Relaxed structures from a DFT study of these cases:
- ethanol adsorbed on amorphous Ta2O5 with 4.7 OH per nm²
- the reaction OH* + EtOH → OEt* + H2O (EtOH = ethanol) on amorphous Ta2O5 with 4.7 OH per nm²
- the reaction EtOH → OEt* + H* (by O-H scission; EtOH = ethanol) on amorphous Ta2O5 with 4.7 OH per nm²

They can include metastable forms and reference structures, such as a clean host or a free molecule. Learned potentials proposed many of the starting structures, and made any amorphous part.

A slab (C2H18O67Ta24), relaxed in r2SCAN+rVV10 with the first 49 atoms held:
111
Lattice="11.1278 0 0 -0.443 11.4116 0 0 0 30" pbc="T T F"
H 3.724 9.519 6
H 2.882 7.387 6.176
O 2.842 9.295 6.318
O 2.924 6.495 6.567
H 0.595 9.244 6.573
H 1.854 0.684 7.546
O 0.745 9.534 7.479
H 6.773 5.905 7.679
O 9.882 7.999 7.74
O 7.698 6.181 7.752
O 4.599 10.292 7.785
O 2.536 0.328 8.125
O 4.84 5.154 8.054
Ta 2.679 9.712 8.248
Ta 3.183 6.081 8.387
O 7.596 0.341 8.471
O 9.711 10.951 8.577
H 5.228 4.592 8.747
O 1.61 5.16 8.701
O 10.525 2.332 8.774
O 10.202 5.142 8.752
Ta 9.133 6.652 8.841
O 3.209 7.957 8.753
Ta 5.841 0.005 9.033
O 1.934 2.64 8.963
Ta 10.502 9.309 9.037
O 4.866 1.625 9.154
Ta 9.224 1.087 9.33
Ta 0.372 3.85 9.551
O 7.918 2.576 9.663
O 1.227 9.526 9.707
Ta 3.028 1.444 9.814
O 8.508 8.423 9.819
O 3.427 10.754 9.916
O -0.254 7.551 10.128
O 3.652 5.792 10.381
O 8.093 5.994 10.474
O 5.946 4.169 10.618
O 5.814 10.594 10.649
Ta 7.89 4.029 10.814
O 9.86 3.814 10.904
O 9.649 0.663 11.041
O 5.704 8.032 10.97
O 10.435 9.963 11.014
O 1.763 1.004 11.234
O 3.557 2.826 11.165
O 1.224 3.877 11.188
Ta 7.494 7.897 11.373
O 2.809 8.551 11.393
Ta 4.317 4.607 11.555
Ta 0.815 8.419 11.57
Ta 4.34 9.562 11.585
Ta -0.212 11.393 12.222
O 7.675 9.395 12.497
O -0.05 2.023 12.561
O 8.006 3.531 12.593
O 1.334 6.834 12.552
O 3.739 11.138 12.6
Ta 1.957 2.705 12.707
O 10.235 8.063 12.731
O 1.009 9.974 12.711
O 2.91 4.621 12.947
O 5.388 5.465 12.903
Ta 10.03 3.584 12.969
O 9.975 5.418 13.003
O 7.704 6.818 13.028
O 4.842 8.91 13.284
O 1.63 0.867 13.734
O 3.579 2.293 13.664
O 9.744 10.987 13.679
O 0.784 3.913 13.837
Ta 1.732 5.782 14.123
Ta 9.65 7.015 14.11
O 7.474 0.259 14.193
Ta 3.467 0.41 14.197
Ta 8.169 10.154 14.189
Ta 6.529 5.854 14.33
O 2.975 7.205 14.638
O 9.398 3.111 14.756
O 0.126 6.569 14.982
O 8.736 8.485 15.023
O 3.042 10.041 15.017
Ta 4.195 8.542 15.059
O 8.367 5.652 15.187
O 5.068 0.816 15.314
O 6.372 4.182 15.266
O 5.638 7.06 15.331
O 6.15 9.626 15.384
H 0.265 0.215 15.834
H 1.211 2.54 15.814
O 2.38 4.958 15.764
Ta 8.108 3.742 15.939
Ta 6.74 0.392 15.998
H 6.493 9.091 16.112
O 2.721 1.166 16.238
O 8.256 10.907 16.174
H 3.014 5.377 16.35
H 3.464 1.709 16.53
C 1.464 1.821 16.593
O 7.444 2.067 16.564
C 0.405 0.77 16.76
H 8.518 10.336 16.901
H 10.582 1.247 17.003
O 4.222 8.647 17.049
H 3.433 9.049 17.425
H 1.645 2.369 17.519
H 0.663 0.077 17.563
O 8.781 4.322 17.61
O 5.78 11.008 17.65
H 5.31 10.158 17.711
H 9.175 5.183 17.772

A slab (C2H18O67Ta24), relaxed in r2SCAN+rVV10 with the first 49 atoms held:
111
Lattice="11.1278 0 0 -0.443 11.4116 0 0 0 30" pbc="T T F"
H 3.724 9.519 6
H 2.882 7.387 6.176
O 2.842 9.295 6.318
O 2.924 6.495 6.567
H 0.595 9.244 6.573
H 1.854 0.684 7.546
O 0.745 9.534 7.479
H 6.773 5.905 7.679
O 9.882 7.999 7.74
O 7.698 6.181 7.752
O 4.599 10.292 7.785
O 2.536 0.328 8.125
O 4.84 5.154 8.054
Ta 2.679 9.712 8.248
Ta 3.183 6.081 8.387
O 7.596 0.341 8.471
O 9.711 10.951 8.577
H 5.228 4.592 8.747
O 1.61 5.16 8.701
O 10.525 2.332 8.774
O 10.202 5.142 8.752
Ta 9.133 6.652 8.841
O 3.209 7.957 8.753
Ta 5.841 0.005 9.033
O 1.934 2.64 8.963
Ta 10.502 9.309 9.037
O 4.866 1.625 9.154
Ta 9.224 1.087 9.33
Ta 0.372 3.85 9.551
O 7.918 2.576 9.663
O 1.227 9.526 9.707
Ta 3.028 1.444 9.814
O 8.508 8.423 9.819
O 3.427 10.754 9.916
O -0.254 7.551 10.128
O 3.652 5.792 10.381
O 8.093 5.994 10.474
O 5.946 4.169 10.618
O 5.814 10.594 10.649
Ta 7.89 4.029 10.814
O 9.86 3.814 10.904
O 9.649 0.663 11.041
O 5.704 8.032 10.97
O 10.435 9.963 11.014
O 1.763 1.004 11.234
O 3.557 2.826 11.165
O 1.224 3.877 11.188
Ta 7.494 7.897 11.373
O 2.809 8.551 11.393
Ta 4.331 4.604 11.549
Ta 0.814 8.432 11.539
Ta 4.377 9.519 11.608
Ta -0.202 11.406 12.214
O 1.219 6.745 12.382
O 7.716 9.407 12.462
O 3.774 11.222 12.507
O -0.051 2.025 12.567
O 7.979 3.495 12.571
Ta 1.928 2.724 12.72
O 10.221 8.093 12.725
O 0.999 9.981 12.719
O 5.386 5.461 12.917
Ta 9.996 3.565 13.004
O 2.917 4.608 12.965
O 9.924 5.416 13.022
O 7.694 6.83 13.012
O 4.829 9.011 13.338
O 3.55 2.315 13.707
O 9.72 11.104 13.697
O 1.636 0.871 13.761
O 0.767 3.926 13.832
Ta 1.743 5.853 13.995
Ta 3.493 0.396 14.079
Ta 9.654 7.014 14.086
O 3.035 7.21 14.202
Ta 8.21 10.16 14.155
O 6.732 11.323 14.232
Ta 6.506 5.938 14.342
O 9.341 3.155 14.727
O 0.165 6.638 14.924
O 8.664 8.491 14.969
O 2.915 10.098 15.019
Ta 4.002 8.552 15.137
O 8.345 5.728 15.209
O 6.363 4.284 15.315
O 5.639 7.222 15.263
O 4.86 0.826 15.444
O 2.277 5.208 15.82
H 2.973 4.548 15.902
Ta 6.571 0.398 16.049
Ta 8.084 3.857 16.031
O 5.442 9.707 16.106
H 10.836 4.291 16.166
O 8.016 10.764 16.167
O 7.423 2.064 16.253
H 6.126 9.117 16.445
O 10.146 4.239 16.844
H 2.953 6.914 16.759
O 3.333 7.81 16.764
H 8.411 10.32 16.921
H -0.153 6.848 17.306
O 6.353 0.175 17.948
O 7.838 4.292 17.889
H 9.331 6.579 17.936
C 10.619 4.866 18.076
C 10.389 6.356 18.082
H 0.551 4.62 18.151
H 7.016 4.03 18.313
H 5.462 10.835 18.342
H 10.067 4.369 18.87
H 10.695 6.758 19.05

A slab (C2H18O67Ta24), relaxed in r2SCAN+rVV10 with the first 49 atoms held:
111
Lattice="11.1278 0 0 -0.443 11.4116 0 0 0 30" pbc="T T F"
H 3.724 9.519 6
H 2.882 7.387 6.176
O 2.842 9.295 6.318
O 2.924 6.495 6.567
H 0.595 9.244 6.573
H 1.854 0.684 7.546
O 0.745 9.534 7.479
H 6.773 5.905 7.679
O 9.882 7.999 7.74
O 7.698 6.181 7.752
O 4.599 10.292 7.785
O 2.536 0.328 8.125
O 4.84 5.154 8.054
Ta 2.679 9.712 8.248
Ta 3.183 6.081 8.387
O 7.596 0.341 8.471
O 9.711 10.951 8.577
H 5.228 4.592 8.747
O 1.61 5.16 8.701
O 10.525 2.332 8.774
O 10.202 5.142 8.752
Ta 9.133 6.652 8.841
O 3.209 7.957 8.753
Ta 5.841 0.005 9.033
O 1.934 2.64 8.963
Ta 10.502 9.309 9.037
O 4.866 1.625 9.154
Ta 9.224 1.087 9.33
Ta 0.372 3.85 9.551
O 7.918 2.576 9.663
O 1.227 9.526 9.707
Ta 3.028 1.444 9.814
O 8.508 8.423 9.819
O 3.427 10.754 9.916
O -0.254 7.551 10.128
O 3.652 5.792 10.381
O 8.093 5.994 10.474
O 5.946 4.169 10.618
O 5.814 10.594 10.649
Ta 7.89 4.029 10.814
O 9.86 3.814 10.904
O 9.649 0.663 11.041
O 5.704 8.032 10.97
O 10.435 9.963 11.014
O 1.763 1.004 11.234
O 3.557 2.826 11.165
O 1.224 3.877 11.188
Ta 7.494 7.897 11.373
O 2.809 8.551 11.393
Ta 0.809 8.433 11.542
Ta 4.33 4.611 11.553
Ta 4.377 9.512 11.612
Ta -0.209 11.405 12.218
O 1.21 6.768 12.418
O 7.694 9.412 12.469
O 3.768 11.205 12.516
O -0.041 2.029 12.56
O 8.01 3.51 12.585
Ta 1.952 2.713 12.717
O 10.187 8.101 12.691
O 0.987 9.979 12.728
O 5.378 5.482 12.907
Ta 10.042 3.593 12.972
O 2.917 4.601 12.952
O 9.974 5.433 12.972
O 7.684 6.823 12.996
O 4.814 8.994 13.342
O 3.569 2.287 13.683
O 9.696 11.111 13.692
O 1.63 0.87 13.768
O 0.793 3.919 13.843
Ta 1.75 5.835 14.01
Ta 3.48 0.375 14.086
Ta 9.628 7.019 14.051
O 3.065 7.148 14.227
Ta 8.188 10.164 14.16
O 6.703 11.315 14.257
Ta 6.479 5.944 14.354
O 9.402 3.174 14.741
O 0.121 6.66 14.929
O 8.656 8.489 14.96
O 2.896 10.066 15.012
O 8.346 5.685 15.123
Ta 4 8.533 15.151
O 5.665 7.263 15.276
O 6.29 4.344 15.37
O 4.825 0.791 15.469
O 2.292 5.286 15.832
Ta 8.062 3.781 15.906
Ta 6.532 0.365 16.086
O 5.417 9.695 16.127
O 7.994 10.752 16.18
O 7.366 2.047 16.283
H 1.923 4.537 16.306
H 6.094 9.102 16.476
H -0.121 6.185 16.725
H 2.982 6.886 16.786
O 3.327 7.799 16.771
H 0.261 8.591 16.849
H 8.406 10.324 16.934
H 9.177 7.539 17.405
O 8.755 4.295 17.538
H 9.509 4.972 17.63
O 10.629 6.066 17.619
C -0.049 8.451 17.887
O 6.332 0.136 17.975
C 10.069 7.334 18.013
H 10.649 9.391 18.245
H 5.457 10.815 18.418
H 0.843 8.239 18.477
H 9.75 7.199 19.047

A slab (C2H18O67Ta24), relaxed in r2SCAN+rVV10 with the first 49 atoms held:
111
Lattice="11.1278 0 0 -0.443 11.4116 0 0 0 30" pbc="T T F"
H 3.724 9.519 6
H 2.882 7.387 6.176
O 2.842 9.295 6.318
O 2.924 6.495 6.567
H 0.595 9.244 6.573
H 1.854 0.684 7.546
O 0.745 9.534 7.479
H 6.773 5.905 7.679
O 9.882 7.999 7.74
O 7.698 6.181 7.752
O 4.599 10.292 7.785
O 2.536 0.328 8.125
O 4.84 5.154 8.054
Ta 2.679 9.712 8.248
Ta 3.183 6.081 8.387
O 7.596 0.341 8.471
O 9.711 10.951 8.577
H 5.228 4.592 8.747
O 1.61 5.16 8.701
O 10.525 2.332 8.774
O 10.202 5.142 8.752
Ta 9.133 6.652 8.841
O 3.209 7.957 8.753
Ta 5.841 0.005 9.033
O 1.934 2.64 8.963
Ta 10.502 9.309 9.037
O 4.866 1.625 9.154
Ta 9.224 1.087 9.33
Ta 0.372 3.85 9.551
O 7.918 2.576 9.663
O 1.227 9.526 9.707
Ta 3.028 1.444 9.814
O 8.508 8.423 9.819
O 3.427 10.754 9.916
O -0.254 7.551 10.128
O 3.652 5.792 10.381
O 8.093 5.994 10.474
O 5.946 4.169 10.618
O 5.814 10.594 10.649
Ta 7.89 4.029 10.814
O 9.86 3.814 10.904
O 9.649 0.663 11.041
O 5.704 8.032 10.97
O 10.435 9.963 11.014
O 1.763 1.004 11.234
O 3.557 2.826 11.165
O 1.224 3.877 11.188
Ta 7.494 7.897 11.373
O 2.809 8.551 11.393
Ta 0.816 8.422 11.547
Ta 4.327 4.613 11.552
Ta 4.361 9.544 11.642
Ta -0.201 11.403 12.206
O 1.227 6.759 12.411
O -0.048 2.033 12.539
O 7.713 9.408 12.474
O 8.014 3.526 12.592
O 3.718 11.151 12.617
Ta 1.958 2.706 12.707
O 10.202 8.098 12.72
O 0.978 9.966 12.738
O 2.921 4.59 12.944
O 5.381 5.492 12.897
Ta 10.049 3.59 12.965
O 9.986 5.429 12.998
O 7.706 6.816 13.004
O 4.865 8.945 13.337
O 1.603 0.866 13.715
O 3.569 2.278 13.696
O 9.727 11.109 13.707
O 0.8 3.904 13.845
Ta 1.752 5.827 14.023
Ta 9.665 7.014 14.087
Ta 3.427 0.403 14.2
O 3.08 7.129 14.237
Ta 8.227 10.145 14.158
Ta 6.52 5.909 14.321
O 6.775 11.336 14.269
O 9.413 3.132 14.741
O 0.165 6.672 14.928
O 8.673 8.477 14.989
O 2.998 10.016 15.015
Ta 4.066 8.486 15.135
O 8.365 5.659 15.164
O 6.336 4.235 15.256
O 5.711 7.187 15.297
O 4.912 0.785 15.487
H 0.491 9.969 15.627
O 2.36 5.22 15.801
H 0.404 0.951 15.869
Ta 8.063 3.74 15.885
Ta 6.596 0.326 16.097
O 5.519 9.653 16.094
O 2.403 0.881 16.21
H 2.037 4.408 16.199
O 8.067 10.736 16.194
O 7.431 2.015 16.353
H 6.197 9.045 16.413
C 1.057 0.483 16.604
C 0.443 10.394 16.63
H 3.049 6.888 16.821
O 3.395 7.797 16.793
H 3.031 0.622 16.896
H 8.399 10.198 16.917
H 10.598 10.155 17.064
H 1.209 9.907 17.237
H 0.868 0.933 17.581
O 8.667 4.257 17.602
H 8.98 5.136 17.828
O 6.356 0.06 17.989
H 5.564 10.681 18.403

A slab (C2H18O67Ta24), relaxed in r2SCAN+rVV10 with the first 49 atoms held:
111
Lattice="11.1278 0 0 -0.443 11.4116 0 0 0 30" pbc="T T F"
H 3.724 9.519 6
H 2.882 7.387 6.176
O 2.842 9.295 6.318
O 2.924 6.495 6.567
H 0.595 9.244 6.573
H 1.854 0.684 7.546
O 0.745 9.534 7.479
H 6.773 5.905 7.679
O 9.882 7.999 7.74
O 7.698 6.181 7.752
O 4.599 10.292 7.785
O 2.536 0.328 8.125
O 4.84 5.154 8.054
Ta 2.679 9.712 8.248
Ta 3.183 6.081 8.387
O 7.596 0.341 8.471
O 9.711 10.951 8.577
H 5.228 4.592 8.747
O 1.61 5.16 8.701
O 10.525 2.332 8.774
O 10.202 5.142 8.752
Ta 9.133 6.652 8.841
O 3.209 7.957 8.753
Ta 5.841 0.005 9.033
O 1.934 2.64 8.963
Ta 10.502 9.309 9.037
O 4.866 1.625 9.154
Ta 9.224 1.087 9.33
Ta 0.372 3.85 9.551
O 7.918 2.576 9.663
O 1.227 9.526 9.707
Ta 3.028 1.444 9.814
O 8.508 8.423 9.819
O 3.427 10.754 9.916
O -0.254 7.551 10.128
O 3.652 5.792 10.381
O 8.093 5.994 10.474
O 5.946 4.169 10.618
O 5.814 10.594 10.649
Ta 7.89 4.029 10.814
O 9.86 3.814 10.904
O 9.649 0.663 11.041
O 5.704 8.032 10.97
O 10.435 9.963 11.014
O 1.763 1.004 11.234
O 3.557 2.826 11.165
O 1.224 3.877 11.188
Ta 7.494 7.897 11.373
O 2.809 8.551 11.393
Ta 4.324 4.611 11.551
Ta 0.805 8.422 11.551
Ta 4.372 9.521 11.594
Ta -0.21 11.402 12.22
O 1.234 6.765 12.42
O 7.698 9.402 12.474
O 3.776 11.196 12.516
O -0.04 2.029 12.56
O 8.006 3.51 12.587
Ta 1.953 2.718 12.716
O 10.207 8.085 12.716
O 0.99 9.981 12.722
O 5.37 5.52 12.875
Ta 10.036 3.584 12.981
O 2.917 4.602 12.951
O 9.963 5.421 12.997
O 7.702 6.817 12.997
O 4.848 9.002 13.336
O 3.577 2.286 13.668
O 9.689 11.108 13.687
O 1.63 0.874 13.772
O 0.792 3.917 13.85
Ta 1.736 5.828 14.035
Ta 3.48 0.379 14.085
Ta 9.646 7.01 14.086
Ta 8.188 10.156 14.174
Ta 6.49 5.938 14.317
O 3.037 7.169 14.279
O 6.683 11.295 14.255
O 9.394 3.148 14.751
O 0.141 6.646 14.924
O 8.664 8.485 14.962
O 2.883 10.052 14.968
Ta 4.034 8.555 15.091
O 8.33 5.667 15.164
O 6.272 4.274 15.257
O 5.659 7.222 15.251
O 4.803 0.791 15.481
O 2.356 5.261 15.823
Ta 8.002 3.75 15.864
Ta 6.51 0.306 16.08
O 5.413 9.704 16.099
O 8.022 10.762 16.172
O 7.347 2.024 16.255
H 1.933 4.538 16.293
H 3.082 6.959 16.808
O 3.478 7.849 16.839
H 5.666 9.234 16.943
H 8.332 10.219 16.902
H 7.901 8.015 17.208
O 8.505 4.23 17.628
H 6.034 6.571 17.921
O 6.388 0.066 17.97
H 4.654 8.207 18.113
C 7.808 7.741 18.262
H 8.463 3.622 18.371
H 8.472 6.893 18.438
O 5.539 8.522 18.412
H 5.801 10.672 18.48
C 6.384 7.367 18.586
H 8.139 8.572 18.89
H 6.291 7.021 19.62

A slab (C2H18O67Ta24), relaxed in r2SCAN+rVV10 with the first 49 atoms held:
111
Lattice="11.1278 0 0 -0.443 11.4116 0 0 0 30" pbc="T T F"
H 3.724 9.519 6
H 2.882 7.387 6.176
O 2.842 9.295 6.318
O 2.924 6.495 6.567
H 0.595 9.244 6.573
H 1.854 0.684 7.546
O 0.745 9.534 7.479
H 6.773 5.905 7.679
O 9.882 7.999 7.74
O 7.698 6.181 7.752
O 4.599 10.292 7.785
O 2.536 0.328 8.125
O 4.84 5.154 8.054
Ta 2.679 9.712 8.248
Ta 3.183 6.081 8.387
O 7.596 0.341 8.471
O 9.711 10.951 8.577
H 5.228 4.592 8.747
O 1.61 5.16 8.701
O 10.525 2.332 8.774
O 10.202 5.142 8.752
Ta 9.133 6.652 8.841
O 3.209 7.957 8.753
Ta 5.841 0.005 9.033
O 1.934 2.64 8.963
Ta 10.502 9.309 9.037
O 4.866 1.625 9.154
Ta 9.224 1.087 9.33
Ta 0.372 3.85 9.551
O 7.918 2.576 9.663
O 1.227 9.526 9.707
Ta 3.028 1.444 9.814
O 8.508 8.423 9.819
O 3.427 10.754 9.916
O -0.254 7.551 10.128
O 3.652 5.792 10.381
O 8.093 5.994 10.474
O 5.946 4.169 10.618
O 5.814 10.594 10.649
Ta 7.89 4.029 10.814
O 9.86 3.814 10.904
O 9.649 0.663 11.041
O 5.704 8.032 10.97
O 10.435 9.963 11.014
O 1.763 1.004 11.234
O 3.557 2.826 11.165
O 1.224 3.877 11.188
Ta 7.494 7.897 11.373
O 2.809 8.551 11.393
Ta 0.811 8.429 11.541
Ta 4.327 4.613 11.552
Ta 4.379 9.511 11.611
Ta -0.207 11.403 12.217
O 1.214 6.761 12.401
O 7.697 9.405 12.46
O 3.772 11.206 12.51
O -0.036 2.029 12.564
O 8.012 3.507 12.587
Ta 1.956 2.718 12.719
O 10.189 8.095 12.692
O 0.981 9.975 12.736
O 5.366 5.524 12.888
Ta 10.044 3.59 12.974
O 2.92 4.601 12.952
O 9.962 5.428 12.994
O 7.688 6.821 13.001
O 4.815 8.995 13.345
O 3.577 2.29 13.683
O 9.69 11.123 13.689
O 1.637 0.87 13.769
O 0.795 3.925 13.843
Ta 1.744 5.847 14.013
Ta 3.492 0.38 14.081
Ta 9.645 7.023 14.065
O 3.067 7.158 14.213
Ta 8.18 10.173 14.159
O 6.657 11.28 14.219
Ta 6.474 5.964 14.331
O 9.411 3.173 14.753
O 0.144 6.692 14.91
O 8.658 8.492 14.955
O 2.893 10.072 15.013
O 8.327 5.688 15.16
Ta 3.994 8.537 15.15
O 6.277 4.3 15.265
O 5.652 7.254 15.284
O 4.832 0.782 15.47
H 0.027 9.769 15.734
O 2.319 5.298 15.825
Ta 8.021 3.786 15.858
Ta 6.548 0.338 16.064
O 7.997 10.766 16.137
O 7.363 2.047 16.212
O 5.414 9.69 16.15
H 1.852 4.62 16.318
H 11.04 0.642 16.481
H 6.093 9.1 16.502
H 1.651 0.393 16.665
H 2.945 6.89 16.751
O 3.297 7.802 16.759
C 0.065 10.003 16.804
H 8.63 10.386 16.804
C 0.671 0.073 17.024
H 9.786 8.682 17.184
H 0.894 9.438 17.239
O 9.958 9.594 17.446
O 8.548 4.229 17.617
O 6.371 0.189 17.964
H 0.606 0.31 18.087
H 8.452 3.664 18.388
H 5.617 10.855 18.48

A slab (C2H16O66Ta24), relaxed in r2SCAN+rVV10 with the first 49 atoms held:
108
Lattice="11.1278 0 0 -0.443 11.4116 0 0 0 30" pbc="T T F"
H 3.724 9.519 6
H 2.882 7.387 6.176
O 2.842 9.295 6.318
O 2.924 6.495 6.567
H 0.595 9.244 6.573
H 1.854 0.684 7.546
O 0.745 9.534 7.479
H 6.773 5.905 7.679
O 9.882 7.999 7.74
O 7.698 6.181 7.752
O 4.599 10.292 7.785
O 2.536 0.328 8.125
O 4.84 5.154 8.054
Ta 2.679 9.712 8.248
Ta 3.183 6.081 8.387
O 7.596 0.341 8.471
O 9.711 10.951 8.577
H 5.228 4.592 8.747
O 1.61 5.16 8.701
O 10.525 2.332 8.774
O 10.202 5.142 8.752
Ta 9.133 6.652 8.841
O 3.209 7.957 8.753
Ta 5.841 0.005 9.033
O 1.934 2.64 8.963
Ta 10.502 9.309 9.037
O 4.866 1.625 9.154
Ta 9.224 1.087 9.33
Ta 0.372 3.85 9.551
O 7.918 2.576 9.663
O 1.227 9.526 9.707
Ta 3.028 1.444 9.814
O 8.508 8.423 9.819
O 3.427 10.754 9.916
O -0.254 7.551 10.128
O 3.652 5.792 10.381
O 8.093 5.994 10.474
O 5.946 4.169 10.618
O 5.814 10.594 10.649
Ta 7.89 4.029 10.814
O 9.86 3.814 10.904
O 9.649 0.663 11.041
O 5.704 8.032 10.97
O 10.435 9.963 11.014
O 1.763 1.004 11.234
O 3.557 2.826 11.165
O 1.224 3.877 11.188
Ta 7.494 7.897 11.373
O 2.809 8.551 11.393
Ta 0.818 8.417 11.544
Ta 4.327 4.611 11.551
Ta 4.375 9.521 11.608
Ta -0.201 11.398 12.216
O 1.228 6.728 12.369
O 7.718 9.406 12.467
O 3.767 11.225 12.506
O -0.048 2.025 12.56
O 8.004 3.51 12.584
Ta 1.942 2.72 12.716
O 10.241 8.098 12.747
O 1.004 9.982 12.716
O 2.917 4.607 12.947
O 5.38 5.501 12.894
Ta 10.04 3.593 12.97
O 9.952 5.437 12.988
O 7.705 6.835 13.004
O 4.828 9.027 13.34
O 3.554 2.313 13.714
O 9.712 11.103 13.698
O 1.632 0.875 13.759
O 0.775 3.928 13.816
Ta 1.741 5.849 14.011
Ta 3.483 0.39 14.08
Ta 9.66 7.008 14.094
O 2.982 7.27 14.182
Ta 8.206 10.155 14.164
Ta 6.487 5.962 14.332
O 6.723 11.31 14.252
O 9.388 3.185 14.746
O 0.167 6.612 14.945
O 8.666 8.48 14.973
O 2.89 10.106 15.031
Ta 3.977 8.559 15.13
O 8.338 5.693 15.154
O 5.632 7.256 15.245
O 6.274 4.329 15.316
O 4.842 0.805 15.456
O 2.482 5.175 15.708
H 3.123 4.463 15.79
Ta 8.028 3.779 15.889
Ta 6.537 0.352 16.076
O 5.422 9.702 16.12
O 8.007 10.752 16.18
O 7.363 2.041 16.277
H 6.083 9.097 16.478
H 0.063 4.599 16.816
H 3.051 6.876 16.771
O 3.363 7.796 16.767
H 8.412 10.317 16.934
O 8.611 4.304 17.569
H 9.442 6.173 17.688
C -0.145 4.669 17.885
O 6.34 0.14 17.972
C 9.588 5.184 18.137
H -0.009 3.686 18.338
H 0.59 5.354 18.311
H 5.462 10.816 18.408
H 9.364 5.25 19.204

A slab (C2H16O66Ta24), relaxed in r2SCAN+rVV10 with the first 49 atoms held:
108
Lattice="11.1278 0 0 -0.443 11.4116 0 0 0 30" pbc="T T F"
H 3.724 9.519 6
H 2.882 7.387 6.176
O 2.842 9.295 6.318
O 2.924 6.495 6.567
H 0.595 9.244 6.573
H 1.854 0.684 7.546
O 0.745 9.534 7.479
H 6.773 5.905 7.679
O 9.882 7.999 7.74
O 7.698 6.181 7.752
O 4.599 10.292 7.785
O 2.536 0.328 8.125
O 4.84 5.154 8.054
Ta 2.679 9.712 8.248
Ta 3.183 6.081 8.387
O 7.596 0.341 8.471
O 9.711 10.951 8.577
H 5.228 4.592 8.747
O 1.61 5.16 8.701
O 10.525 2.332 8.774
O 10.202 5.142 8.752
Ta 9.133 6.652 8.841
O 3.209 7.957 8.753
Ta 5.841 0.005 9.033
O 1.934 2.64 8.963
Ta 10.502 9.309 9.037
O 4.866 1.625 9.154
Ta 9.224 1.087 9.33
Ta 0.372 3.85 9.551
O 7.918 2.576 9.663
O 1.227 9.526 9.707
Ta 3.028 1.444 9.814
O 8.508 8.423 9.819
O 3.427 10.754 9.916
O -0.254 7.551 10.128
O 3.652 5.792 10.381
O 8.093 5.994 10.474
O 5.946 4.169 10.618
O 5.814 10.594 10.649
Ta 7.89 4.029 10.814
O 9.86 3.814 10.904
O 9.649 0.663 11.041
O 5.704 8.032 10.97
O 10.435 9.963 11.014
O 1.763 1.004 11.234
O 3.557 2.826 11.165
O 1.224 3.877 11.188
Ta 7.494 7.897 11.373
O 2.809 8.551 11.393
Ta 0.818 8.417 11.544
Ta 4.328 4.612 11.551
Ta 4.376 9.52 11.609
Ta -0.202 11.398 12.216
O 1.227 6.728 12.368
O 7.717 9.407 12.467
O 3.768 11.223 12.507
O -0.048 2.024 12.56
O 8.004 3.511 12.583
Ta 1.944 2.717 12.715
O 10.239 8.099 12.745
O 1.004 9.982 12.716
O 2.919 4.606 12.95
O 5.38 5.505 12.892
Ta 10.042 3.593 12.97
O 9.951 5.437 12.991
O 7.704 6.835 13.004
O 4.828 9.024 13.34
O 3.555 2.311 13.714
O 9.712 11.103 13.697
O 1.633 0.875 13.759
O 0.777 3.927 13.814
Ta 1.743 5.848 14.009
Ta 3.484 0.389 14.081
Ta 9.662 7.01 14.094
O 2.988 7.262 14.181
Ta 8.205 10.155 14.163
Ta 6.488 5.962 14.331
O 6.723 11.312 14.252
O 9.391 3.182 14.744
O 0.168 6.62 14.942
O 8.664 8.482 14.973
O 2.891 10.103 15.031
Ta 3.978 8.556 15.131
O 8.337 5.695 15.157
O 5.633 7.253 15.248
O 6.279 4.322 15.305
O 4.843 0.804 15.457
O 2.46 5.184 15.721
H 3.067 4.444 15.818
Ta 8.031 3.778 15.887
Ta 6.539 0.352 16.077
O 5.423 9.7 16.118
O 8.007 10.751 16.18
O 7.365 2.041 16.282
H 6.086 9.094 16.47
H 3.043 6.873 16.768
O 3.359 7.793 16.765
H 8.411 10.316 16.934
H 0.083 4.864 16.976
O 8.621 4.305 17.563
H 9.256 6.246 17.703
O 6.337 0.135 17.972
C 10.919 4.903 18.026
C 9.466 5.281 18.177
H 5.455 10.81 18.401
H -0.015 3.933 18.486
H 0.419 5.651 18.514
H 9.168 5.336 19.227
